Relaxed point defects in La2ZrTe4Se (Pnma)

Each is one defect in a periodic cell, named by the atoms that it adds and removes. Nearby atoms may have rearranged, and its site needn't be the most stable one. Unless it was free, the lattice is the bulk crystal's, which may come from another functional.

La in place of one Te atom (La17Se8Te31Zr8, charge +2, atomic moments summing to 0.4 μB), loosely relaxed in r2SCAN+rVV10:
64
Lattice="0 9.111 -8.1512 0 9.111 8.1512 12.6097 0 0" pbc="T T T"
La 1.848 8.981 -7.665
La 5.587 10.26 -6.602
Te 11.817 9.429 -5.568
Te 2.745 6.839 -5.303
Te 2.603 11.26 -5.234
Se 6.153 7.674 -5.046
Zr 12.525 6.736 -4.756
La 8.71 9.045 -4.491
Se 6.338 11.34 -3.716
La 4.13 4.408 -3.491
La 4.288 13.66 -3.518
Zr 0.202 11.327 -3.366
La 4.171 9.078 -3.298
Te 10.217 6.704 -2.91
Te 9.967 11.441 -2.813
Te 0.875 13.997 -2.56
Te 0.885 4.837 -2.54
Te 0.837 8.656 -2.525
Te 6.963 5.301 -1.858
Te 7.109 14.049 -1.561
Te 7.189 8.8 -1.514
Te 3.596 11.434 -1.181
Te 3.834 2.152 -1.088
Zr 6.841 2.587 -1.127
Te 3.785 6.778 -1.071
Te 3.739 15.906 -1.125
Zr 6.429 11.43 -0.688
Se 0.073 2.208 -0.508
La 10.71 4.499 -0.469
La 10.616 9.095 -0.515
Se 0.076 11.342 -0.491
La 10.613 13.609 -0.512
La 2.06 4.51 0.582
Se 12.572 6.781 0.553
Zr 6.18 6.958 0.641
La 1.999 9.064 0.576
La 2.01 13.644 0.596
Se 12.507 15.835 0.553
Zr 6.111 15.881 0.577
Te 8.765 11.349 1.096
Te 8.73 2.23 1.158
Te 9.003 6.772 1.181
Te 8.981 15.843 1.235
Te 5.568 4.273 1.406
Te 5.411 9.54 1.484
Te 5.426 13.33 1.612
Te 11.823 4.077 2.585
Te 11.66 9.439 2.606
Te 11.713 13.19 2.616
Te 2.688 6.811 2.868
Te 2.392 11.289 3.044
Zr 12.443 6.76 3.396
La 8.298 4.583 3.524
La 8.335 9.08 3.502
La 8.368 13.614 3.485
Se 6.252 6.883 3.579
Se 6.355 11.348 4.363
La 4.308 9.08 4.64
Zr 0.035 11.305 4.805
Te 10.09 6.802 5.206
Te 9.74 11.378 5.439
Te 0.747 8.654 5.602
Te 6.994 8.82 6.885
La 10.552 9.021 7.645

La in place of one Te atom (La17Se8Te31Zr8, charge +4, atomic moments summing to 0.6 μB), loosely relaxed in r2SCAN+rVV10:
64
Lattice="0 9.111 -8.1512 0 9.111 8.1512 12.6097 0 0" pbc="T T T"
La 1.748 8.999 -7.666
La 5.577 10.389 -6.61
Te 11.789 9.429 -5.545
Te 2.705 6.847 -5.272
Se 6.061 7.802 -5.246
Te 2.622 11.231 -5.233
Zr 12.489 6.732 -4.729
La 8.694 9.053 -4.475
Se 6.322 11.329 -3.731
La 4.101 4.401 -3.483
La 4.294 13.686 -3.5
Zr 0.202 11.329 -3.352
La 4.15 9.051 -3.226
Te 10.182 6.714 -2.893
Te 9.97 11.434 -2.811
Te 0.923 14 -2.561
Te 0.859 4.834 -2.523
Te 0.832 8.654 -2.51
Te 6.924 5.319 -1.918
Te 7.173 13.993 -1.597
Te 7.155 8.788 -1.54
Te 3.602 11.445 -1.171
Te 3.82 2.143 -1.084
Zr 6.851 2.624 -1.149
Te 3.767 6.768 -1.055
Te 3.786 15.993 -1.023
Zr 6.433 11.402 -0.684
Se 0.054 2.203 -0.507
La 10.732 4.518 -0.466
La 10.635 9.095 -0.509
Se 0.083 11.348 -0.486
La 10.628 13.597 -0.515
Zr 6.241 15.729 0.51
La 2.046 4.509 0.588
Se 12.58 6.781 0.565
Zr 6.181 6.992 0.632
La 1.983 9.067 0.602
La 1.994 13.642 0.61
Se 12.497 15.835 0.559
Te 8.74 2.227 1.143
Te 8.771 11.337 1.089
Te 9 6.778 1.158
Te 9.025 15.832 1.28
Te 5.609 4.319 1.367
Te 5.407 9.552 1.494
Te 5.432 13.307 1.623
Te 11.824 4.071 2.594
Te 11.662 9.436 2.612
Te 11.725 13.182 2.614
Te 2.704 6.801 2.87
Te 2.394 11.289 3.05
Zr 12.455 6.758 3.401
La 8.333 4.58 3.488
La 8.344 9.06 3.493
La 8.415 13.55 3.484
Se 6.252 6.871 3.582
Se 6.349 11.349 4.361
La 4.303 9.077 4.635
Zr 0.037 11.296 4.805
Te 10.101 6.792 5.2
Te 9.737 11.368 5.455
Te 0.759 8.647 5.596
Te 7.002 8.808 6.906
La 10.52 9.011 7.631

La in place of one Zr atom (La17Se8Te32Zr7, charge -1), loosely relaxed in r2SCAN+rVV10:
64
Lattice="0 9.111 -8.1512 0 9.111 8.1512 12.6097 0 0" pbc="T T T"
La 2 9.087 -7.626
Te 5.54 9.487 -6.646
Te 11.638 9.429 -5.641
Te 2.631 11.385 -5.37
Te 2.707 6.815 -5.337
Zr 12.474 6.826 -4.77
Se 6.246 6.814 -4.598
La 8.33 9.098 -4.613
La 4.296 9.103 -3.561
Se 6.316 11.387 -3.582
La 4.295 13.672 -3.562
La 4.29 4.518 -3.544
La 0.244 11.387 -3.389
Te 10.15 6.851 -2.946
Te 9.767 11.386 -2.727
Te 0.868 4.914 -2.565
Te 0.943 8.546 -2.528
Te 0.945 14.231 -2.529
Te 7.157 4.951 -1.513
Te 7.117 8.702 -1.518
Te 7.116 14.076 -1.519
Te 3.571 11.387 -1.295
Te 3.621 2.274 -1.231
Te 3.867 6.789 -1.116
Te 3.87 15.986 -1.117
Zr 6.461 2.275 -0.721
Zr 6.445 11.389 -0.745
La 10.581 4.558 -0.553
Se 0.043 2.277 -0.502
La 10.61 9.151 -0.508
La 10.608 13.623 -0.507
Se 0.057 11.389 -0.321
La 2.003 4.575 0.526
Se 12.569 6.865 0.532
La 2.028 9.094 0.511
La 2.028 13.682 0.509
Se 12.568 15.908 0.531
Zr 6.172 6.846 0.703
Zr 6.173 15.929 0.704
Te 8.775 2.275 1.102
Te 8.736 11.387 1.147
Te 9 6.861 1.227
Te 9.001 15.915 1.229
Te 5.545 4.176 1.505
Te 5.439 9.518 1.485
Te 5.438 13.258 1.486
Te 11.639 4.232 2.515
Te 11.702 9.486 2.617
Te 11.699 13.291 2.618
Te 2.707 6.85 2.814
Te 2.441 11.387 2.968
Zr 12.474 6.84 3.381
La 8.332 4.565 3.538
La 8.323 9.083 3.54
La 8.322 13.691 3.541
Se 6.247 6.849 3.552
La 4.293 9.145 4.606
Se 6.366 11.387 4.579
Zr 0.116 11.389 4.796
Te 10.15 6.812 5.206
Te 9.883 11.387 5.337
Te 0.869 8.755 5.584
Te 7.16 8.712 6.636
La 10.583 9.105 7.595

Zr in place of one Se atom (La16Se7Te32Zr9, charge +2, atomic moments summing to 1.1 μB), loosely relaxed in r2SCAN+rVV10:
64
Lattice="0 9.111 -8.1512 0 9.111 8.1512 12.6097 0 0" pbc="T T T"
La 1.902 9.112 -7.596
Te 5.719 9.661 -6.314
Te 11.854 9.483 -5.618
Te 2.683 6.684 -5.403
Te 2.651 11.386 -5.145
Zr 12.465 6.776 -4.794
La 8.569 9.01 -4.751
Se 6.28 6.784 -4.488
Zr 5.836 11.386 -3.74
La 4.294 4.456 -3.467
La 4.031 8.712 -3.46
La 4.031 14.06 -3.46
Zr 0.24 11.386 -3.403
Te 10.133 6.788 -2.981
Te 9.998 11.386 -2.912
Te 0.868 4.926 -2.578
Te 0.829 8.665 -2.582
Te 0.83 14.108 -2.58
Te 6.965 9.159 -1.98
Te 6.965 13.612 -1.979
Te 3.705 11.387 -1.502
Te 7.08 4.99 -1.418
Te 3.671 2.277 -1.066
Te 3.833 6.681 -0.97
Te 3.835 16.089 -0.968
Zr 6.524 2.275 -0.619
La 10.591 4.552 -0.586
La 10.663 9.162 -0.599
Se 0.148 11.386 -0.568
La 10.663 13.609 -0.599
Se 0.055 2.276 -0.548
Zr 6.38 11.386 -0.398
Se 12.509 6.858 0.499
La 2.034 9.134 0.488
La 2.034 13.638 0.488
Se 12.511 15.915 0.498
La 1.9 4.55 0.553
Zr 6.068 6.69 0.915
Zr 6.071 16.082 0.915
Te 8.915 2.275 1.074
Te 8.913 6.986 1.091
Te 8.858 11.385 1.102
Te 8.915 15.785 1.09
Te 5.416 13.34 1.549
Te 5.415 9.432 1.551
Te 5.718 4 1.838
Te 11.853 4.178 2.534
Te 11.785 9.524 2.525
Te 11.788 13.247 2.523
Te 2.681 6.976 2.749
Te 2.49 11.385 2.955
La 8.568 4.65 3.401
Zr 12.465 6.886 3.359
La 8.302 9.131 3.518
La 8.302 13.64 3.518
Se 6.28 6.877 3.663
Se 6.401 11.385 4.641
La 4.296 9.203 4.686
Zr 0.151 11.386 4.747
Te 10.131 6.872 5.171
Te 9.914 11.384 5.289
Te 0.871 8.737 5.575
Te 7.085 8.672 6.734
La 10.594 9.108 7.566

Zr in place of one Se atom (La16Se7Te32Zr9, charge +4, atomic moments summing to 1.3 μB), relaxed in r2SCAN+rVV10:
64
Lattice="0 9.111 -8.1512 0 9.111 8.1512 12.6097 0 0" pbc="T T T"
La 1.891 9.095 -7.63
Te 5.662 9.633 -6.319
Te 11.833 9.435 -5.642
Te 2.724 6.746 -5.393
Te 2.48 11.389 -5.188
Zr 12.502 6.749 -4.797
La 8.686 8.661 -4.807
Se 6.262 6.741 -4.497
Zr 7.029 11.388 -4.231
La 4.286 4.487 -3.459
La 4.009 8.906 -3.504
Zr 0.106 11.389 -3.467
La 4.009 13.87 -3.502
Te 9.832 11.388 -2.986
Te 10.187 6.688 -2.938
Te 0.891 4.926 -2.581
Te 0.821 8.699 -2.609
Te 0.82 14.079 -2.609
Te 6.953 9.227 -2.12
Te 6.955 13.548 -2.123
Te 7.075 4.99 -1.378
Te 3.595 11.388 -1.393
Te 3.661 2.278 -1.065
Te 3.815 6.775 -1.024
Te 3.815 16 -1.023
Zr 6.489 2.279 -0.599
La 10.68 9.169 -0.626
Se 0.063 11.389 -0.622
La 10.678 13.608 -0.626
Se 0.009 2.277 -0.525
La 10.568 4.547 -0.537
Zr 6.312 11.389 -0.46
La 1.891 4.57 0.521
Se 12.5 6.883 0.5
La 2.002 9.142 0.517
La 2 13.634 0.518
Se 12.499 15.893 0.502
Zr 6.009 6.731 0.897
Zr 6.01 16.051 0.897
Te 8.844 7.114 0.984
Te 8.819 11.39 1.039
Te 8.844 15.664 0.989
Te 8.787 2.276 1.297
Te 5.416 9.472 1.534
Te 5.414 13.311 1.53
Te 5.663 4.036 1.833
Te 11.831 4.228 2.509
Te 11.752 9.546 2.534
Te 11.748 13.23 2.534
Te 2.723 6.919 2.757
Te 2.485 11.387 2.972
La 8.686 5.007 3.342
Zr 12.501 6.915 3.353
La 8.28 9.196 3.51
La 8.279 13.582 3.511
Se 6.262 6.926 3.654
La 4.285 9.179 4.693
Se 6.371 11.389 4.657
Zr 0.132 11.389 4.761
Te 10.187 6.978 5.212
Te 9.878 11.389 5.363
Te 0.888 8.741 5.57
Te 7.072 8.678 6.771
La 10.569 9.117 7.614

Zr in place of one Se atom (La16Se7Te32Zr9, charge +6), loosely relaxed in r2SCAN+rVV10:
64
Lattice="0 9.111 -8.1512 0 9.111 8.1512 12.6097 0 0" pbc="T T T"
La 1.886 9.101 -7.628
Te 5.735 9.675 -6.219
Te 11.878 9.485 -5.633
Te 2.677 6.607 -5.429
Te 2.685 11.386 -5.069
Zr 12.457 6.764 -4.79
La 8.692 8.921 -4.808
Se 6.276 6.746 -4.462
Zr 5.67 11.387 -3.645
La 3.869 8.587 -3.509
La 3.869 14.184 -3.509
La 4.293 4.423 -3.43
Zr 0.174 11.386 -3.421
Te 10.126 6.779 -2.969
Te 9.926 11.385 -2.923
Te 0.894 4.935 -2.586
Te 0.804 8.667 -2.583
Te 0.804 14.104 -2.58
Te 6.855 9.283 -2.158
Te 6.854 13.493 -2.156
Te 3.778 11.383 -1.5
Te 7.073 4.988 -1.383
Te 3.696 2.273 -1.001
Te 3.864 6.72 -0.96
Te 3.863 16.05 -0.957
Se 0.065 2.275 -0.559
Zr 6.533 2.275 -0.596
La 10.597 4.541 -0.591
La 10.726 9.124 -0.604
Se 0.155 11.387 -0.605
La 10.723 13.648 -0.606
Zr 6.477 11.386 -0.184
La 1.887 4.56 0.52
Se 12.517 6.851 0.5
La 2.001 9.156 0.475
La 2.001 13.616 0.477
Se 12.517 15.92 0.498
Zr 6.072 6.638 0.955
Zr 6.072 16.132 0.956
Te 8.905 2.275 1.12
Te 8.906 7.022 1.058
Te 8.952 11.387 1.084
Te 8.906 15.754 1.055
Te 5.413 9.408 1.495
Te 5.41 13.362 1.496
Te 5.734 3.984 1.933
Te 11.881 4.177 2.518
Te 11.797 9.527 2.527
Te 11.8 13.242 2.523
Te 2.676 7.052 2.719
Te 2.515 11.384 2.949
La 8.693 4.739 3.343
Zr 12.458 6.897 3.364
La 8.328 9.148 3.535
La 8.328 13.627 3.533
Se 6.278 6.914 3.689
Se 6.418 11.386 4.632
La 4.294 9.236 4.721
Zr 0.168 11.385 4.744
Te 10.125 6.885 5.183
Te 9.929 11.388 5.293
Te 0.895 8.725 5.568
Te 7.075 8.674 6.769
La 10.598 9.121 7.559

Zr in place of one Se atom (La16Se7Te32Zr9, charge -2), relaxed in r2SCAN+rVV10:
64
Lattice="0 9.111 -8.1512 0 9.111 8.1512 12.6097 0 0" pbc="T T T"
La 1.921 9.093 -7.607
Te 5.752 9.684 -6.308
Te 11.814 9.457 -5.658
Te 2.713 6.82 -5.346
Te 2.448 11.39 -5.174
Zr 12.482 6.784 -4.814
La 8.584 8.789 -4.823
Se 6.257 6.771 -4.513
Zr 6.656 11.389 -3.957
La 4.302 4.527 -3.493
La 4.167 9.105 -3.445
Zr 0.025 11.387 -3.448
La 4.167 13.672 -3.442
Te 10.175 6.717 -2.966
Te 9.745 11.386 -3.002
Te 0.89 4.925 -2.598
Te 0.82 8.712 -2.615
Te 0.819 14.063 -2.613
Te 7.034 9.056 -1.931
Te 7.037 13.723 -1.931
Te 7.1 4.979 -1.424
Te 3.513 11.385 -1.207
Te 3.689 2.279 -1.079
Te 3.801 6.762 -1.027
Te 3.799 16.014 -1.025
La 10.586 9.177 -0.674
La 10.585 13.599 -0.675
Se 0.049 2.278 -0.553
Zr 6.538 2.279 -0.627
La 10.57 4.539 -0.561
Se 0.018 11.387 -0.621
Zr 6.305 11.39 -0.582
La 1.92 4.574 0.543
Se 12.495 6.862 0.486
La 2.005 9.104 0.531
La 2.004 13.671 0.53
Se 12.495 15.915 0.485
Zr 6.048 6.682 0.865
Zr 6.047 16.096 0.865
Te 8.891 7.08 1.041
Te 8.89 15.696 1.043
Te 8.902 2.28 1.107
Te 8.79 11.389 1.052
Te 5.443 9.434 1.516
Te 5.436 13.344 1.516
Te 5.75 3.984 1.844
Te 11.814 4.21 2.498
Te 11.778 9.528 2.505
Te 11.779 13.248 2.504
Te 2.713 6.845 2.806
Te 2.496 11.387 2.981
La 8.585 4.877 3.328
Zr 12.483 6.882 3.339
La 8.26 9.156 3.468
La 8.257 13.621 3.468
Se 6.259 6.896 3.638
Se 6.358 11.389 4.634
La 4.303 9.138 4.658
Zr 0.132 11.389 4.746
Te 10.175 6.949 5.186
Te 9.901 11.39 5.272
Te 0.888 8.743 5.556
Te 7.1 8.687 6.728
La 10.567 9.129 7.589

Zr in place of one Se atom (La16Se7Te32Zr9, charge +3, atomic moments summing to 1.7 μB), loosely relaxed in r2SCAN+rVV10:
64
Lattice="0 9.111 -8.1512 0 9.111 8.1512 12.6097 0 0" pbc="T T T"
La 1.896 9.107 -7.604
Te 5.721 9.653 -6.322
Te 11.859 9.484 -5.618
Te 2.682 6.668 -5.406
Te 2.665 11.385 -5.135
Zr 12.464 6.773 -4.791
La 8.596 9.016 -4.768
Se 6.283 6.778 -4.485
Zr 5.771 11.387 -3.794
La 4.294 4.453 -3.451
La 3.997 8.693 -3.465
La 3.996 14.078 -3.463
Zr 0.231 11.385 -3.403
Te 10.126 6.795 -2.98
Te 9.991 11.385 -2.91
Te 0.871 4.929 -2.575
Te 0.825 8.665 -2.58
Te 0.823 14.107 -2.578
Te 6.932 9.206 -2.026
Te 6.93 13.567 -2.023
Te 3.725 11.384 -1.492
Te 7.081 4.994 -1.411
Te 3.678 2.276 -1.044
Te 3.842 6.694 -0.959
Te 3.842 16.078 -0.959
Zr 6.528 2.275 -0.628
La 10.595 4.552 -0.59
La 10.684 9.147 -0.603
Se 0.149 11.386 -0.57
La 10.68 13.621 -0.606
Se 0.056 2.276 -0.549
Zr 6.405 11.385 -0.323
La 1.897 4.554 0.549
Se 12.513 6.857 0.501
La 2.029 9.14 0.489
La 2.029 13.632 0.486
Se 12.512 15.914 0.5
Zr 6.074 6.688 0.925
Zr 6.075 16.085 0.925
Te 8.914 2.275 1.071
Te 8.914 6.99 1.085
Te 8.877 11.385 1.105
Te 8.915 15.78 1.085
Te 5.409 9.436 1.554
Te 5.413 13.336 1.554
Te 5.72 4.01 1.83
Te 11.858 4.178 2.534
Te 11.785 9.526 2.527
Te 11.785 13.245 2.524
Te 2.684 6.991 2.746
Te 2.492 11.386 2.961
La 8.595 4.645 3.384
Zr 12.466 6.889 3.362
La 8.311 9.128 3.529
La 8.312 13.643 3.53
Se 6.281 6.884 3.667
Se 6.407 11.385 4.637
La 4.294 9.208 4.701
Zr 0.154 11.387 4.747
Te 10.126 6.866 5.17
Te 9.915 11.385 5.292
Te 0.873 8.734 5.575
Te 7.081 8.667 6.739
La 10.597 9.109 7.561

Zr in place of one Se atom (La16Se7Te32Zr9, charge +1, atomic moments summing to 0.5 μB), loosely relaxed in r2SCAN+rVV10:
64
Lattice="0 9.111 -8.1512 0 9.111 8.1512 12.6097 0 0" pbc="T T T"
La 1.902 9.11 -7.592
Te 5.709 9.663 -6.297
Te 11.845 9.483 -5.62
Te 2.679 6.691 -5.403
Te 2.654 11.386 -5.154
Zr 12.468 6.778 -4.803
La 8.537 8.996 -4.748
Se 6.272 6.773 -4.481
Zr 5.937 11.385 -3.773
La 4.287 4.467 -3.465
La 4.057 8.731 -3.453
La 4.056 14.041 -3.453
Zr 0.249 11.387 -3.409
Te 10.137 6.781 -2.98
Te 10.003 11.384 -2.926
Te 0.862 4.926 -2.577
Te 0.831 8.665 -2.588
Te 0.83 14.109 -2.584
Te 6.977 9.144 -1.952
Te 6.975 13.626 -1.953
Te 3.737 11.386 -1.544
Te 7.084 4.986 -1.41
Te 3.671 2.275 -1.067
Te 3.829 6.674 -0.973
Te 3.828 16.099 -0.972
Zr 6.522 2.276 -0.607
La 10.589 4.554 -0.579
La 10.654 9.163 -0.61
Se 0.149 11.387 -0.569
La 10.651 13.608 -0.611
Se 0.053 2.276 -0.549
Zr 6.381 11.385 -0.404
Se 12.508 6.864 0.494
La 2.045 9.132 0.476
La 2.047 13.64 0.476
Se 12.509 15.906 0.494
La 1.904 4.551 0.558
Zr 6.06 6.682 0.917
Zr 6.06 16.089 0.916
Te 8.915 2.274 1.076
Te 8.911 6.992 1.097
Te 8.855 11.385 1.109
Te 8.911 15.78 1.098
Te 5.413 9.432 1.548
Te 5.415 13.337 1.548
Te 5.708 3.997 1.855
Te 11.846 4.181 2.53
Te 11.783 9.524 2.523
Te 11.787 13.247 2.519
Te 2.676 6.969 2.75
Te 2.484 11.387 2.957
La 8.538 4.663 3.402
Zr 12.466 6.884 3.351
La 8.293 9.131 3.523
La 8.294 13.641 3.521
Se 6.273 6.887 3.671
Se 6.39 11.386 4.649
La 4.289 9.194 4.685
Zr 0.146 11.387 4.745
Te 10.133 6.88 5.172
Te 9.908 11.384 5.293
Te 0.864 8.739 5.574
Te 7.085 8.677 6.741
La 10.592 9.107 7.572

Zr in place of one Se atom (La16Se7Te32Zr9, charge +5, atomic moments summing to 0.6 μB), loosely relaxed in r2SCAN+rVV10:
64
Lattice="0 9.111 -8.1512 0 9.111 8.1512 12.6097 0 0" pbc="T T T"
La 1.894 9.104 -7.615
Te 5.725 9.652 -6.266
Te 11.862 9.477 -5.629
Te 2.687 6.637 -5.417
Te 2.662 11.384 -5.108
Zr 12.472 6.764 -4.791
La 8.671 8.904 -4.789
Se 6.283 6.752 -4.473
Zr 5.751 11.385 -3.743
La 3.906 8.663 -3.475
La 3.907 14.107 -3.477
La 4.29 4.442 -3.437
Zr 0.169 11.387 -3.426
Te 10.139 6.77 -2.966
Te 9.919 11.386 -2.924
Te 0.883 4.93 -2.575
Te 0.799 8.674 -2.585
Te 0.8 14.1 -2.583
Te 6.864 9.243 -2.118
Te 6.866 13.526 -2.116
Te 3.778 11.384 -1.513
Te 7.077 4.992 -1.393
Te 3.695 2.274 -1.018
Te 3.852 6.704 -0.961
Te 3.852 16.065 -0.96
Zr 6.532 2.276 -0.611
La 10.596 4.542 -0.581
La 10.721 9.132 -0.603
Se 0.154 11.387 -0.598
La 10.718 13.641 -0.604
Se 0.056 2.276 -0.543
Zr 6.451 11.384 -0.213
La 1.894 4.556 0.538
Se 12.52 6.858 0.499
La 2.023 9.149 0.475
La 2.024 13.623 0.476
Se 12.52 15.913 0.499
Zr 6.07 6.665 0.938
Zr 6.069 16.107 0.938
Te 8.886 2.275 1.138
Te 8.908 7.022 1.058
Te 8.929 11.384 1.09
Te 8.907 15.755 1.056
Te 5.407 9.422 1.514
Te 5.41 13.347 1.513
Te 5.727 4.009 1.883
Te 11.861 4.187 2.523
Te 11.791 9.53 2.53
Te 11.793 13.241 2.527
Te 2.689 7.023 2.734
Te 2.507 11.383 2.957
La 8.671 4.756 3.363
Zr 12.473 6.898 3.362
La 8.324 9.145 3.538
La 8.326 13.63 3.536
Se 6.285 6.907 3.678
Se 6.41 11.387 4.628
La 4.292 9.217 4.715
Zr 0.161 11.386 4.749
Te 10.137 6.893 5.183
Te 9.919 11.387 5.307
Te 0.885 8.733 5.574
Te 7.077 8.672 6.76
La 10.599 9.12 7.569

Zr in place of one Se atom (La16Se7Te32Zr9, charge -1, atomic moments summing to 0.5 μB), relaxed in r2SCAN+rVV10:
64
Lattice="0 9.111 -8.1512 0 9.111 8.1512 12.6097 0 0" pbc="T T T"
La 1.931 9.089 -7.606
Te 5.712 9.656 -6.341
Te 11.817 9.459 -5.651
Te 2.709 6.817 -5.338
Te 2.452 11.39 -5.179
Zr 12.481 6.784 -4.808
La 8.582 8.785 -4.813
Se 6.254 6.766 -4.522
Zr 6.661 11.39 -4.007
La 4.292 4.526 -3.494
La 4.181 9.106 -3.449
Zr 0.057 11.388 -3.444
La 4.183 13.671 -3.447
Te 10.174 6.718 -2.961
Te 9.771 11.389 -2.998
Te 0.875 4.926 -2.586
Te 0.818 8.71 -2.611
Te 0.818 14.067 -2.608
Te 7.043 9.066 -1.941
Te 7.049 13.711 -1.94
Te 7.109 4.979 -1.43
Te 3.507 11.385 -1.216
Te 3.679 2.279 -1.089
Te 3.807 6.769 -1.034
Te 3.807 16.006 -1.032
La 10.601 9.179 -0.671
La 10.599 13.598 -0.669
Zr 6.528 2.279 -0.63
La 10.565 4.538 -0.553
Se 0.018 11.388 -0.612
Zr 6.292 11.39 -0.58
Se 0.045 2.278 -0.547
La 1.93 4.579 0.545
Se 12.496 6.861 0.491
La 2.006 9.106 0.535
La 2.006 13.669 0.535
Se 12.497 15.915 0.49
Zr 6.062 6.711 0.846
Zr 6.062 16.069 0.848
Te 8.902 7.08 1.039
Te 8.783 11.387 1.049
Te 8.901 15.698 1.043
Te 8.868 2.277 1.143
Te 5.437 9.446 1.517
Te 5.431 13.332 1.516
Te 5.713 4.015 1.808
Te 11.819 4.208 2.504
Te 11.771 9.527 2.511
Te 11.772 13.248 2.51
Te 2.71 6.848 2.813
Te 2.492 11.386 2.983
La 8.584 4.882 3.336
Zr 12.482 6.882 3.345
La 8.266 9.156 3.48
La 8.262 13.622 3.481
Se 6.256 6.902 3.629
Se 6.354 11.388 4.634
La 4.294 9.14 4.658
Zr 0.131 11.389 4.748
Te 10.175 6.949 5.192
Te 9.898 11.389 5.288
Te 0.879 8.743 5.565
Te 7.107 8.688 6.722
La 10.567 9.127 7.597

Zr in place of one Te atom (La16Se8Te31Zr9, charge +2), loosely relaxed in r2SCAN+rVV10:
64
Lattice="0 9.111 -8.1512 0 9.111 8.1512 12.6097 0 0" pbc="T T T"
La 1.948 8.982 -7.634
Zr 5.679 10.386 -6.727
Te 11.833 9.426 -5.568
Te 2.784 6.818 -5.294
Te 2.63 11.275 -5.274
Se 6.104 8.005 -5.247
Zr 12.543 6.738 -4.745
La 8.679 9.116 -4.534
Se 6.317 11.301 -4.069
La 4.306 13.618 -3.565
La 4.102 4.371 -3.436
La 4.177 9.159 -3.378
Zr 0.168 11.322 -3.378
Te 10.2 6.732 -2.926
Te 9.94 11.456 -2.78
Te 0.832 13.977 -2.563
Te 0.873 4.841 -2.535
Te 0.837 8.667 -2.523
Te 6.914 5.356 -1.931
Te 7.117 8.888 -1.505
Te 7.047 13.995 -1.547
Te 3.641 11.433 -1.174
Te 3.694 15.826 -1.176
Zr 6.831 2.64 -1.079
Te 3.757 6.822 -1.089
Te 3.877 2.102 -0.962
Se 0.079 2.216 -0.501
La 10.719 4.51 -0.495
La 10.614 9.093 -0.522
Se 0.076 11.337 -0.493
Zr 6.425 11.464 -0.461
La 10.607 13.627 -0.492
La 2.053 4.516 0.568
Se 12.559 6.786 0.559
Zr 6.152 6.942 0.62
La 1.996 9.063 0.578
La 2.004 13.629 0.598
Se 12.527 15.834 0.575
Zr 5.974 15.958 0.56
Te 8.691 2.176 1.156
Te 8.976 6.775 1.152
Te 8.816 11.336 1.164
Te 8.901 15.835 1.215
Te 5.549 4.226 1.346
Te 5.396 9.508 1.565
Te 5.441 13.387 1.715
Te 11.776 4.078 2.577
Te 11.666 9.429 2.612
Te 11.726 13.193 2.628
Te 2.683 6.788 2.865
Te 2.397 11.274 3.068
Zr 12.434 6.758 3.408
La 8.301 4.565 3.497
La 8.328 9.067 3.503
La 8.409 13.596 3.5
Se 6.247 6.844 3.585
Se 6.35 11.335 4.407
La 4.294 9.054 4.684
Zr 0.028 11.301 4.815
Te 10.061 6.806 5.217
Te 9.738 11.351 5.46
Te 0.763 8.653 5.618
Te 6.873 8.894 7.007
La 10.62 9.001 7.676

Zr in place of one Te atom (La16Se8Te31Zr9, charge +4), loosely relaxed in r2SCAN+rVV10:
64
Lattice="0 9.111 -8.1512 0 9.111 8.1512 12.6097 0 0" pbc="T T T"
La 1.837 8.98 -7.626
Zr 5.792 10.493 -6.797
Se 5.869 8.132 -5.542
Te 11.756 9.429 -5.54
Te 2.644 11.239 -5.278
Te 2.704 6.79 -5.239
Zr 12.487 6.743 -4.711
La 8.597 9.092 -4.493
Se 6.331 11.276 -4.12
La 4.314 13.635 -3.562
La 4.077 4.37 -3.418
Zr 0.174 11.321 -3.37
La 4.163 9.138 -3.323
Te 10.164 6.744 -2.895
Te 9.945 11.425 -2.795
Te 0.88 13.978 -2.562
Te 0.847 4.824 -2.503
Te 0.834 8.667 -2.514
Te 6.9 5.391 -1.947
Te 7.136 13.91 -1.594
Te 7.061 8.904 -1.522
Zr 6.87 2.685 -1.157
Te 3.644 11.456 -1.18
Te 3.75 6.808 -1.077
Te 3.746 15.892 -1.109
Te 3.903 2.071 -0.937
Se 0.069 2.186 -0.49
La 10.746 4.525 -0.483
La 10.644 9.089 -0.517
Se 0.083 11.343 -0.486
La 10.624 13.6 -0.499
Zr 6.414 11.455 -0.404
Zr 6.185 15.822 0.427
La 2.046 4.52 0.59
Se 12.573 6.785 0.574
Zr 6.143 6.986 0.623
La 1.985 9.069 0.601
La 1.996 13.631 0.614
Se 12.505 15.837 0.581
Te 8.704 2.207 1.136
Te 8.971 6.788 1.134
Te 8.829 11.325 1.164
Te 8.962 15.826 1.307
Te 5.564 4.29 1.359
Te 5.363 9.523 1.583
Te 5.445 13.421 1.737
Te 11.781 4.07 2.588
Te 11.668 9.421 2.625
Te 11.733 13.186 2.633
Te 2.691 6.79 2.877
Te 2.396 11.278 3.086
Zr 12.444 6.748 3.42
La 8.332 4.568 3.469
La 8.342 9.048 3.494
La 8.428 13.531 3.524
Se 6.255 6.857 3.603
Se 6.338 11.339 4.37
La 4.293 9.051 4.678
Zr 0.028 11.282 4.82
Te 10.068 6.792 5.219
Te 9.734 11.343 5.477
Te 0.764 8.639 5.622
Te 6.947 8.905 6.985
La 10.559 8.992 7.666
